Relaxed structures from a DFT study of an O vacancy near the interface of Al2O3 on Al0.25Ga0.75N(0001)

They can include metastable forms and reference structures, such as a clean host or a free molecule. Learned potentials proposed many of the starting structures, and made any amorphous part.

A periodic cell (Al71Ga56H4N75O78), relaxed in r2SCAN:
284
Lattice="11.4785 0 0 -0.4415 11.47 0 -0.3357 -0.4538 23.5157" pbc="T T T"
N 5.558 3.178 0.042
N 0.782 10.086 0.04
N 2.522 4.005 0.111
N 10.933 4.792 0.119
N 7.815 5.487 0.085
N 0.341 1.683 0.192
N 8.71 2.396 0.165
N 4.682 6.296 0.21
N 6.884 8.595 0.188
N 3.922 9.331 0.247
N 6.515 0.166 0.315
N 1.719 7.083 0.287
N 10.005 7.847 0.304
N 9.088 10.921 0.321
Al 5.152 1.454 0.722
Ga 2.167 2.182 0.712
Ga 7.336 3.712 0.704
Ga 2.539 10.625 0.75
Ga 10.465 3.008 0.754
Ga 4.304 4.468 0.775
Ga 1.205 5.255 0.803
Ga 9.557 6.005 0.804
Ga 6.515 6.765 0.786
Ga 0.322 8.347 0.833
Ga 10.936 11.335 0.788
Al 8.266 0.716 0.882
Al 3.463 7.579 0.855
Ga 8.643 9.088 0.891
Al 5.64 9.84 0.859
N 5.163 1.393 2.669
N 2.151 2.17 2.692
N 10.513 2.968 2.708
N 7.39 3.723 2.696
N 4.31 4.491 2.731
N 6.513 6.795 2.741
N 3.393 7.559 2.74
N 5.65 9.892 2.745
N 2.546 10.669 2.715
N 10.944 11.37 2.736
N 8.232 0.681 2.758
N 1.238 5.301 2.758
N 9.608 6.012 2.762
N 0.386 8.303 2.782
N 8.716 9.087 2.811
Al 6.496 0.181 3.337
Al 3.437 0.932 3.334
Ga 0.366 1.695 3.348
Ga 8.733 2.472 3.35
Ga 5.631 3.194 3.327
Ga 2.545 3.975 3.347
Ga 10.95 4.747 3.379
Ga 7.83 5.503 3.359
Ga 4.746 6.282 3.365
Al 1.678 7.043 3.374
Ga 10.065 7.805 3.378
Ga 6.944 8.578 3.403
Ga 3.863 9.363 3.35
Ga 0.803 10.111 3.385
Ga 9.16 10.889 3.381
N 6.531 0.173 5.236
N 3.416 0.896 5.255
N 0.331 1.72 5.311
N 8.796 2.474 5.305
N 5.652 3.217 5.286
N 2.558 3.976 5.302
N 10.948 4.705 5.34
N 7.828 5.543 5.315
N 4.805 6.306 5.325
N 1.683 7.03 5.274
N 10.053 7.836 5.332
N 3.853 9.378 5.302
N 0.843 10.122 5.333
N 9.186 10.836 5.333
N 6.999 8.555 5.354
Ga -0.073 -0.088 5.946
Ga 8.299 0.677 5.913
Ga 5.193 1.428 5.896
Al 10.518 2.957 5.935
Ga 7.431 3.73 5.912
Ga 4.326 4.502 5.918
Ga 9.628 6.021 5.922
Al 6.544 6.8 5.914
Ga 3.443 7.574 5.933
Ga 0.372 8.322 5.935
Al 8.748 9.084 5.916
Ga 5.648 9.862 5.916
Al 2.569 10.625 5.919
Ga 2.115 2.197 5.953
Ga 1.244 5.254 5.963
N 5.2 1.445 7.841
N 10.52 2.905 7.84
N 6.564 6.795 7.803
N 8.779 9.097 7.807
N 2.611 10.595 7.817
N -0.025 -0.057 7.904
N 8.314 0.703 7.869
N 2.094 2.237 7.945
N 7.471 3.696 7.864
N 4.285 4.489 7.873
N 1.294 5.227 7.943
N 9.665 6.007 7.869
N 3.467 7.611 7.892
N 0.402 8.312 7.884
N 5.621 9.865 7.866
Ga 5.667 3.232 8.44
Ga 4.796 6.292 8.448
Ga 7.001 8.605 8.439
Ga 6.537 0.189 8.494
Ga 3.443 0.911 8.486
Al 0.35 1.692 8.509
Al 8.777 2.441 8.458
Al 2.588 3.98 8.549
Ga 10.965 4.704 8.506
Ga 7.882 5.514 8.457
Ga 10.101 7.811 8.475
Al 3.897 9.366 8.483
Ga 0.853 10.096 8.524
Ga 9.22 10.882 8.482
Ga 1.718 7.044 8.555
N 8.807 2.446 10.344
N 3.441 0.866 10.441
N 0.317 1.69 10.437
N 5.666 3.268 10.372
N 7.889 5.521 10.41
N 4.834 6.26 10.374
N 10.129 7.795 10.405
N 6.995 8.671 10.377
N 3.927 9.395 10.388
N 9.25 10.882 10.422
N 6.501 0.197 10.451
N 2.653 3.986 10.532
N 10.947 4.66 10.475
N 1.753 7.034 10.545
N 0.921 10.073 10.492
Ga 7.468 3.707 10.928
Ga 5.174 1.515 11.021
Ga 2.113 2.139 11.007
Al 4.453 4.536 11.03
Ga 9.649 6.015 11.033
Ga 6.595 6.844 10.979
Ga 3.572 7.588 11.035
Ga 8.8 9.109 11.004
Al 5.675 9.896 10.973
Ga -0.018 -0.157 11.103
Ga 8.317 0.669 11.087
Al 10.478 2.91 11.051
Ga 1.224 5.243 11.096
Ga 0.394 8.303 11.15
Al 2.638 10.591 11.113
H 8.287 0.584 12.614
O 5.563 9.875 12.733
O 4.772 2.106 12.805
O 7.462 3.455 12.782
O 4.96 4.757 12.758
O 6.896 7.235 12.762
O 4.151 7.488 12.806
O 9.116 9.048 12.833
O 1.833 1.561 12.868
O 10.405 2.771 12.886
O 0.739 5.43 12.927
O 9.552 6.223 12.891
O 2.78 10.695 12.922
O -0.202 10.909 12.935
O 0.193 8.156 13.036
Al 8.461 7.569 13.575
Al 0.454 2.373 13.746
Al 5.816 3.381 13.659
Al 5.619 8.286 13.708
Al 4.37 6.053 13.794
Al -0.37 6.626 13.782
Al 4.364 10.669 13.799
Al 3.291 2.352 13.899
Al 10.645 9.47 13.863
Al 1.754 -0.144 14.016
Al 8.792 3.071 13.956
Al 1.679 4.582 14.171
O 8.692 1.385 14.621
O 2.912 5.753 14.683
O 5.569 0.478 14.764
O 7.172 8.575 14.767
O 0.317 1.032 14.938
O 4.456 3.414 14.936
O 5.456 6.766 14.917
O 9.874 7.614 14.871
O 4.436 9.274 14.876
O 3.054 0.875 15.007
O 7.01 3.103 15.107
O 0.749 9.943 15.122
O 9.527 10.305 15.114
O 0.563 3.453 15.234
O 9.38 4.139 15.239
Al 10.078 0.547 15.3
Al 7.05 1.191 15.439
O 0.532 5.938 15.439
Al 8.044 9.703 15.827
Al 10.832 4.625 16.193
Al 2.189 6.33 16.176
Al 6.622 7.383 16.15
Al 4.425 0.858 16.297
O 7.755 6.077 16.288
O 7.734 -0.316 16.393
Al 7.589 4.327 16.353
O 2.364 8.059 16.543
Al 3.961 9.031 16.521
Al 0.496 2.007 16.646
Al 4.309 3.918 16.625
Al 9.541 7.392 16.635
Al 0.896 9.21 16.708
O 10.274 1.362 16.816
O 6.091 1.421 16.995
O 8.12 8.427 17.015
O 3.74 2.34 17.206
O 3.017 5.144 17.247
O 5.284 8.008 17.226
O 3.885 10.696 17.217
O 5.885 4.419 17.292
O 10.135 5.867 17.271
O 10.808 8.587 17.294
O -0.142 3.493 17.555
O 8.574 3.822 17.77
Al 7.087 0.368 17.926
O 1.424 1.268 17.938
Al 9.554 2.413 18.042
O 1.54 9.81 18.295
O 8.427 1.147 18.677
Al 9.064 5.404 18.724
Al 3.343 2.276 18.925
Al 5.008 7.587 18.933
Al 10.138 9.08 18.956
O 5.826 10.741 19.042
Al 1.437 -0.103 19.056
Al 5.854 4.571 19.102
Al 4.007 10.575 19.145
O 10.773 10.854 19.091
Al 2.82 5.26 19.193
O 4.557 5.916 19.243
O 1.542 6.574 19.183
O 3.662 8.726 19.164
O 8.602 10.057 19.247
O 2.094 3.579 19.253
O 9.577 7.211 19.294
Al 0.256 3.379 19.376
O 3.352 0.533 19.45
O 10.56 2.042 19.478
Al 1.872 8.386 19.477
Al 9.805 0.347 19.551
O 4.823 3.175 19.582
O 7.472 5.148 19.646
O 10.612 4.843 19.654
Al 7.02 9.644 19.729
Al -0.248 6.617 19.803
O 6.433 8.036 19.791
O 0.1 8.473 19.959
O 1.532 -0.357 20.974
O 3.927 10.507 21.146
O 6.697 1.982 21.249
O 0.519 3.482 21.249
O 2.954 5.101 21.15
O 9.272 0.53 21.287
O 2.022 8.551 21.309
O 3.375 2.206 21.398
O 5.724 4.69 21.44
Al 3.137 0.365 21.516
Al 5.218 2.845 21.469
O 8.896 3.769 21.499
O 7.16 9.694 21.502
Al 7.536 5.043 21.565
O 10.866 6.311 21.567
O 7.948 6.837 21.646
O 4.771 7.556 21.57
O 9.974 9.204 21.62
Al 0.428 9.502 21.598
Al 2.213 3.569 21.741
Al 10.573 4.47 21.707
Al 8.32 2.037 21.788
Al 6.574 7.997 21.757
Al 4.397 5.822 21.864
Al 3.623 8.917 21.9
Al 9.579 7.459 21.97
Al 8.699 10.393 22.015
H -0.003 1.218 22.686
H 6.216 -0.309 22.805
H 1.342 6.646 22.782
N 3.135 0.431 23.506

A periodic cell (Al71Ga56H4N75O78), relaxed in r2SCAN:
284
Lattice="11.4785 0 0 -0.4415 11.47 0 -0.3357 -0.4538 23.5157" pbc="T T T"
N 3.502 0.894 0.011
N 5.588 3.185 0.036
N 8.734 2.405 0.148
N 2.54 4.006 0.116
N 10.961 4.802 0.109
N 7.855 5.502 0.065
N 0.812 10.098 0.057
N 0.366 1.689 0.194
N 4.721 6.298 0.201
N 6.931 8.6 0.18
N 6.545 0.17 0.313
N 1.746 7.087 0.274
N 10.051 7.851 0.32
N 3.959 9.336 0.252
N 9.124 10.929 0.322
Al 5.184 1.465 0.724
Ga 2.191 2.186 0.719
Ga 10.486 3.013 0.747
Ga 7.359 3.726 0.685
Ga 4.332 4.471 0.764
Ga 1.231 5.26 0.801
Ga 9.582 6.007 0.806
Ga 6.549 6.77 0.777
Al 3.496 7.58 0.842
Ga 0.365 8.359 0.847
Ga 2.575 10.63 0.756
Ga 10.966 11.345 0.802
Al 8.293 0.726 0.877
Ga 8.677 9.098 0.894
Al 5.675 9.842 0.858
N 5.177 1.397 2.67
N 2.16 2.172 2.696
N 10.523 2.973 2.702
N 7.404 3.729 2.685
N 4.321 4.494 2.724
N 6.529 6.801 2.734
N 3.404 7.562 2.73
N 5.667 9.895 2.745
N 2.559 10.672 2.719
N 10.956 11.374 2.746
N 8.247 0.686 2.756
N 1.246 5.307 2.755
N 9.619 6.017 2.761
N 0.401 8.309 2.789
N 8.732 9.093 2.812
Al 6.509 0.186 3.336
Al 3.449 0.935 3.334
Ga 8.742 2.478 3.35
Ga 5.644 3.197 3.317
Ga 2.554 3.978 3.341
Ga 3.875 9.366 3.346
Ga 0.373 1.7 3.352
Ga 10.957 4.749 3.378
Ga 7.839 5.505 3.355
Ga 4.758 6.286 3.351
Al 1.689 7.047 3.373
Ga 10.077 7.809 3.38
Ga 6.959 8.582 3.402
Ga 0.815 10.117 3.394
Ga 9.171 10.893 3.388
N 6.528 0.177 5.236
N 3.411 0.896 5.253
N 0.321 1.72 5.313
N 8.791 2.476 5.31
N 5.65 3.216 5.277
N 2.549 3.977 5.295
N 10.935 4.704 5.339
N 7.819 5.545 5.309
N 4.8 6.314 5.311
N 1.671 7.034 5.272
N 10.044 7.838 5.332
N 3.845 9.384 5.298
N 0.833 10.123 5.341
N 9.181 10.836 5.341
N 6.998 8.56 5.354
Ga 8.293 0.677 5.918
Ga 5.184 1.43 5.895
Ga 2.106 2.193 5.946
Al 10.512 2.956 5.945
Ga 7.422 3.733 5.912
Ga 4.323 4.506 5.893
Ga 9.614 6.025 5.919
Al 6.536 6.805 5.907
Ga 3.432 7.578 5.921
Ga 0.357 8.323 5.941
Al 8.743 9.084 5.929
Ga 5.64 9.865 5.91
Al 2.558 10.629 5.923
Ga -0.081 -0.086 5.959
Ga 1.229 5.255 5.952
N 5.172 1.444 7.846
N 4.27 4.494 7.838
N 6.54 6.803 7.795
N 8.764 9.093 7.826
N 2.576 10.601 7.823
N -0.046 -0.059 7.919
N 8.295 0.699 7.875
N 2.07 2.229 7.93
N 10.506 2.898 7.856
N 7.447 3.698 7.867
N 1.256 5.222 7.928
N 9.629 6.01 7.862
N 3.433 7.616 7.877
N 0.361 8.307 7.892
N 5.592 9.868 7.859
Ga 5.635 3.237 8.433
Ga 4.765 6.297 8.418
Ga 6.973 8.613 8.438
Ga 6.512 0.185 8.49
Ga 3.41 0.915 8.498
Al 0.34 1.682 8.535
Al 8.754 2.441 8.453
Al 2.572 3.976 8.495
Ga 10.916 4.715 8.506
Ga 7.851 5.523 8.463
Ga 1.681 7.039 8.533
Ga 10.07 7.791 8.513
Al 3.863 9.371 8.471
Ga 0.819 10.084 8.544
Ga 9.204 10.879 8.499
N 8.773 2.45 10.336
N 4.775 6.276 10.338
N 6.469 0.194 10.448
N 5.609 3.275 10.371
N 2.643 3.989 10.422
N 7.825 5.537 10.413
N 6.948 8.69 10.373
N 3.864 9.406 10.368
N 9.223 10.878 10.447
N 3.392 0.879 10.468
N 0.316 1.673 10.487
N 10.872 4.68 10.473
N 1.693 7.003 10.518
N 10.076 7.757 10.458
N 0.865 10.031 10.512
Ga 7.417 3.716 10.9
Ga 5.149 1.51 11.011
Ga 2.108 2.208 11.024
Al 10.452 2.91 11.025
Al 4.387 4.564 10.993
Ga 1.209 5.186 10.976
Ga 6.514 6.86 10.958
Ga 3.497 7.592 10.981
Ga 8.757 9.1 11.004
Al 5.607 9.899 10.982
Ga 8.282 0.672 11.065
Al 2.568 10.593 11.113
Ga -0.049 -0.197 11.18
Ga 9.556 6.006 11.165
Ga 0.349 8.24 11.197
H 8.27 0.666 12.598
O 7.365 3.41 12.739
O 6.623 7.314 12.73
O 5.369 9.896 12.725
O 4.799 2.029 12.829
O 4.721 4.77 12.758
O 0.942 4.905 12.81
O 3.894 7.495 12.779
O 9.064 8.964 12.826
O 10.402 2.879 12.851
O 2.624 10.802 12.91
O 1.944 2.347 12.966
O 9.077 6.117 13.011
O -0.226 10.726 12.987
O 0.215 7.848 13.085
Al 0.546 3.329 13.6
Al 5.725 3.416 13.619
Al 8.173 7.635 13.567
Al 5.345 8.278 13.692
Al 8.763 2.876 13.764
Al 3.955 6.052 13.802
Al 4.206 10.721 13.825
Al 0.618 6.268 13.946
Al 10.583 9.191 13.946
Al 3.404 2.127 13.968
Al 1.16 11.178 14.181
O 8.704 1.296 14.615
O 2.364 6.125 14.629
O 5.554 0.423 14.804
O 4.207 3.494 14.845
Al 9.47 5.756 14.786
O 6.969 8.56 14.752
O 5.098 6.76 14.918
O 4.272 9.304 14.865
O 3.105 0.699 15.012
O 0.446 0.883 14.993
O 9.146 3.998 15.037
O 9.592 7.654 14.996
O 6.78 2.946 15.06
O 0.761 9.702 15.139
O 9.489 10.217 15.11
Al 10.183 0.468 15.232
O 0.771 3.422 15.338
Al 7.063 1.099 15.428
O 7.564 5.876 15.496
Al 8.012 9.556 15.829
Al 6.517 7.231 16.003
Al 7.555 4.184 16.166
Al -0.142 4.781 16.293
Al 4.519 0.765 16.356
Al 2.36 6.343 16.396
O 7.271 11.024 16.397
Al 0.551 1.967 16.54
Al 4.382 3.872 16.582
Al 4.038 9.029 16.553
O 2.519 8.1 16.714
O 10.328 1.291 16.763
O 9.756 5.735 16.828
Al 1.007 9.131 16.773
O 0.764 6.117 16.921
Al 9.641 7.51 16.922
O 6.163 1.362 17.022
O 7.985 8.198 16.988
O 3.832 2.283 17.137
O 5.965 4.439 17.214
O 5.32 7.947 17.216
O 3.296 5.124 17.274
O 10.824 8.792 17.304
O 3.969 10.667 17.29
O -0.189 3.433 17.529
O 8.52 3.727 17.651
Al 7.171 0.308 17.923
Al 9.629 2.398 17.937
O 1.513 1.331 17.959
O 1.589 9.82 18.36
O 8.5 1.125 18.637
Al 9.094 5.267 18.566
Al 3.301 2.256 18.82
O 9.732 7.143 18.877
Al 5.081 7.589 18.938
Al 5.91 4.557 19.039
Al 10.289 9.222 18.982
Al 1.533 -0.065 19.083
O 5.912 10.725 19.083
O 2.123 3.602 19.199
Al 2.937 5.236 19.23
O 8.692 10.039 19.206
Al 4.094 10.581 19.207
O -0.62 10.937 19.178
Al 0.293 3.382 19.317
O 4.665 5.924 19.297
O 3.757 8.741 19.255
O 1.706 6.578 19.366
O 3.407 0.541 19.457
O 10.573 2.078 19.465
O 4.815 3.2 19.523
O 10.658 4.859 19.489
Al 1.962 8.38 19.525
Al 9.857 0.407 19.556
O 7.543 5.131 19.572
Al -0.163 6.589 19.687
Al 7.117 9.616 19.714
O 6.508 8.021 19.799
O 0.137 8.444 19.952
O 1.593 -0.331 21.012
O 6.723 1.998 21.216
O 0.557 3.536 21.207
O 3.054 5.045 21.167
O 3.993 10.542 21.184
O 9.304 0.539 21.284
O 2.062 8.601 21.345
O 3.415 2.214 21.416
Al 5.239 2.861 21.417
O 5.802 4.685 21.423
Al 3.19 0.386 21.545
O 8.943 3.774 21.467
Al 7.598 5.053 21.514
O 10.831 6.297 21.454
O 7.239 9.687 21.488
O 8.026 6.849 21.601
O 4.831 7.565 21.591
O 10.027 9.205 21.611
Al 0.485 9.53 21.622
Al 2.247 3.564 21.748
Al 10.603 4.472 21.707
Al 6.633 8 21.748
Al 8.342 2.045 21.767
Al 4.475 5.819 21.848
Al 3.683 8.932 21.902
Al 9.638 7.466 22.008
Al 8.753 10.404 22.018
H 0.025 1.212 22.687
H 6.238 -0.302 22.803
H 1.374 6.654 22.768

A periodic cell (Al71Ga56H4N75O78, charge +2), relaxed in HSE06:
284
Lattice="11.4785 0 0 -0.4415 11.47 0 -0.3357 -0.4538 23.5157" pbc="T T T"
N 3.467 0.873 0.02
N 5.544 3.176 0.027
N 2.5 3.998 0.129
N 10.923 4.788 0.147
N 7.804 5.487 0.058
N 0.777 10.077 0.068
N 0.336 1.675 0.211
N 8.702 2.395 0.163
N 4.681 6.281 0.203
N 6.889 8.589 0.18
N 6.513 0.159 0.321
N 1.707 7.074 0.296
N 10.005 7.837 0.341
N 3.916 9.318 0.255
N 9.089 10.917 0.33
Al 5.15 1.448 0.735
Ga 2.162 2.172 0.737
Ga 7.324 3.71 0.698
Ga 10.457 2.993 0.776
Ga 4.29 4.459 0.781
Ga 1.199 5.252 0.833
Ga 9.537 5.994 0.827
Ga 6.509 6.763 0.786
Ga 2.541 10.614 0.776
Ga 10.934 11.332 0.816
Al 8.261 0.713 0.893
Al 3.459 7.566 0.865
Ga 0.327 8.342 0.868
Ga 8.635 9.092 0.912
Al 5.637 9.831 0.866
N 5.161 1.393 2.675
N 2.145 2.166 2.709
N 10.506 2.964 2.722
N 7.384 3.723 2.689
N 4.305 4.487 2.734
N 6.509 6.794 2.739
N 3.388 7.553 2.748
N 2.541 10.663 2.731
N 8.232 0.679 2.767
N 1.229 5.297 2.777
N 9.597 6.007 2.774
N 0.381 8.3 2.805
N 8.712 9.085 2.824
N 5.647 9.885 2.751
N 10.94 11.365 2.757
Al 6.494 0.178 3.34
Al 3.435 0.927 3.344
Ga 5.628 3.191 3.33
Ga 0.36 1.691 3.365
Ga 8.725 2.471 3.36
Ga 2.541 3.972 3.359
Ga 10.939 4.742 3.394
Ga 7.818 5.499 3.367
Ga 4.743 6.279 3.368
Al 1.673 7.04 3.392
Ga 10.057 7.801 3.394
Ga 6.942 8.574 3.413
Ga 3.859 9.359 3.358
Ga 0.799 10.108 3.407
Ga 9.155 10.885 3.398
N 6.529 0.175 5.241
N 3.414 0.896 5.263
N 0.326 1.72 5.326
N 8.791 2.475 5.318
N 5.652 3.216 5.288
N 2.554 3.978 5.312
N 7.82 5.542 5.32
N 4.802 6.311 5.328
N 1.674 7.031 5.292
N 10.047 7.833 5.346
N 3.848 9.38 5.31
N 9.184 10.835 5.35
N 10.937 4.705 5.355
N 6.999 8.558 5.363
N 0.835 10.118 5.353
Ga 8.297 0.677 5.915
Ga 5.19 1.428 5.897
Al 10.515 2.956 5.949
Ga 7.427 3.733 5.919
Ga 4.329 4.503 5.907
Ga 9.615 6.023 5.93
Al 6.543 6.803 5.916
Ga 3.436 7.578 5.931
Al 8.749 9.082 5.934
Ga 5.643 9.865 5.91
Al 2.563 10.628 5.925
Ga -0.076 -0.087 5.959
Ga 2.113 2.195 5.951
Ga 1.233 5.252 5.962
Ga 0.36 8.32 5.951
N 6.565 6.807 7.808
N 8.788 9.098 7.836
N 2.596 10.608 7.828
N -0.022 -0.054 7.92
N 8.316 0.704 7.875
N 5.197 1.449 7.851
N 2.099 2.241 7.942
N 10.526 2.906 7.867
N 7.469 3.705 7.875
N 4.294 4.494 7.86
N 1.275 5.227 7.949
N 9.649 6.01 7.878
N 3.453 7.618 7.896
N 0.382 8.306 7.912
N 5.614 9.874 7.859
Al 8.773 2.444 8.45
Ga 5.666 3.237 8.436
Ga 4.793 6.299 8.415
Ga 6.993 8.623 8.428
Ga 6.538 0.19 8.482
Ga 3.439 0.921 8.491
Al 0.369 1.689 8.515
Al 2.595 3.988 8.508
Ga 10.938 4.718 8.512
Ga 7.873 5.523 8.471
Ga 1.705 7.039 8.54
Ga 10.089 7.789 8.51
Al 3.889 9.383 8.464
Ga 0.844 10.091 8.532
Ga 9.226 10.893 8.484
N 8.807 2.456 10.339
N 4.825 6.283 10.34
N 6.514 0.206 10.441
N 5.669 3.275 10.383
N 7.859 5.543 10.433
N 6.993 8.714 10.368
N 3.904 9.427 10.365
N 9.268 10.9 10.439
N 3.438 0.895 10.471
N 0.371 1.685 10.465
N 2.675 4.018 10.464
N 10.904 4.686 10.498
N 10.108 7.753 10.477
N 0.903 10.043 10.511
N 1.733 7.006 10.557
Ga 7.471 3.72 10.926
Ga 6.561 6.887 10.948
Ga 3.555 7.612 10.948
Ga 5.2 1.511 10.998
Ga 2.156 2.219 10.999
Al 10.496 2.899 10.989
Al 4.455 4.565 10.979
Ga 1.223 5.195 11.007
Ga 8.806 9.127 10.97
Al 5.647 9.922 10.974
Ga -0.001 -0.16 11.136
Ga 8.32 0.68 11.063
Al 2.611 10.611 11.104
Ga 9.577 6.004 11.182
Ga 0.384 8.259 11.155
H 8.303 0.676 12.607
O 4.888 4.759 12.746
O 6.732 7.407 12.708
O 4.062 7.55 12.72
O 5.431 9.963 12.73
O 4.905 2.041 12.836
O 10.499 2.808 12.808
O 7.509 3.458 12.805
O 9.211 9.033 12.812
O 0.827 4.979 12.908
O 2.675 10.83 12.908
O 2.024 2.392 12.962
O -0.147 10.833 12.971
O 9.065 6.137 13.075
O 0.294 7.912 13.112
Al 8.271 7.757 13.522
Al 0.599 3.307 13.576
Al 5.839 3.41 13.629
Al 4.223 6.105 13.7
Al 5.447 8.363 13.674
Al 8.941 2.937 13.79
Al 4.25 10.751 13.83
Al 3.496 2.137 13.94
Al 0.963 6.447 13.877
Al 10.713 9.346 13.879
Al 1.678 -0.231 14.172
O 2.649 6.171 14.451
O 8.791 1.375 14.651
O 7.046 8.614 14.744
O 5.603 0.454 14.817
O 4.288 3.47 14.87
O 9.713 4.15 14.909
Al 9.083 5.787 14.876
O 5.269 6.819 14.862
O 4.297 9.318 14.864
O 3.161 0.719 14.987
O 0.5 0.86 15.055
O 6.916 3.007 15.111
O 9.489 7.534 15.055
O 0.773 9.743 15.106
O 9.547 10.213 15.114
Al 10.234 0.473 15.254
O 0.767 3.373 15.318
Al 7.123 1.116 15.434
O 0.532 6.072 15.623
O 7.483 5.728 15.737
Al 8.057 9.589 15.839
Al 6.539 7.3 16.03
Al -0.387 4.551 16.142
Al 2.249 6.311 16.166
Al 4.534 0.77 16.36
O 7.32 11.063 16.391
Al 7.197 4.103 16.471
Al 3.969 9.001 16.535
Al 0.579 1.944 16.577
Al 4.177 3.857 16.605
O 2.391 8.032 16.634
Al 0.955 9.173 16.744
O 10.349 1.293 16.785
O 9.832 5.727 16.875
O 6.178 1.386 17.018
Al 9.595 7.489 16.953
O 7.951 8.215 16.995
O 3.768 2.247 17.168
O 3.012 5.109 17.178
O 5.257 7.924 17.198
O 10.808 8.737 17.302
O 3.929 10.653 17.268
O 5.714 4.384 17.366
O -0.189 3.444 17.526
O 8.503 3.713 17.6
Al 7.151 0.294 17.925
Al 9.601 2.369 17.949
O 1.485 1.335 18.023
O 1.526 9.81 18.329
O 8.472 1.121 18.636
Al 9.046 5.258 18.587
Al 3.234 2.221 18.867
O 9.647 7.139 18.88
Al 4.999 7.574 18.925
Al 10.245 9.232 18.985
Al 1.496 -0.086 19.113
O 5.873 10.7 19.058
O 2.063 3.604 19.203
Al 5.764 4.55 19.229
Al 2.796 5.252 19.236
O 4.505 5.919 19.246
O 1.524 6.565 19.178
O 3.667 8.718 19.191
O 8.643 10.029 19.185
Al 4.049 10.554 19.205
O -0.666 10.935 19.168
Al 0.239 3.39 19.346
O 3.361 0.499 19.47
O 10.531 2.081 19.466
O 10.604 4.864 19.466
O 7.477 5.094 19.545
Al 1.875 8.37 19.495
Al 9.816 0.401 19.574
O 4.724 3.138 19.596
Al -0.286 6.595 19.739
Al 7.073 9.586 19.707
O 6.429 8.003 19.782
O 0.068 8.434 19.956
O 1.549 -0.381 21.014
O 6.689 2.022 21.23
O 0.499 3.553 21.214
O 2.949 5.079 21.161
O 3.934 10.495 21.172
O 9.252 0.525 21.286
O 5.728 4.702 21.338
O 2.008 8.536 21.315
O 3.321 2.183 21.431
Al 5.172 2.811 21.466
O 8.904 3.771 21.476
Al 7.552 5.039 21.538
O 10.748 6.28 21.473
O 7.202 9.659 21.474
Al 3.136 0.348 21.566
O 7.966 6.835 21.591
O 4.77 7.547 21.574
O 9.976 9.187 21.62
Al 0.439 9.496 21.647
Al 8.301 2.039 21.793
Al 2.188 3.562 21.769
Al 10.551 4.458 21.775
Al 6.574 7.986 21.756
Al 4.392 5.816 21.864
Al 3.617 8.901 21.912
Al 9.565 7.46 22.041
Al 8.704 10.389 22.03
H -0.009 1.201 22.708
H 6.21 -0.318 22.814
H 1.347 6.64 22.793
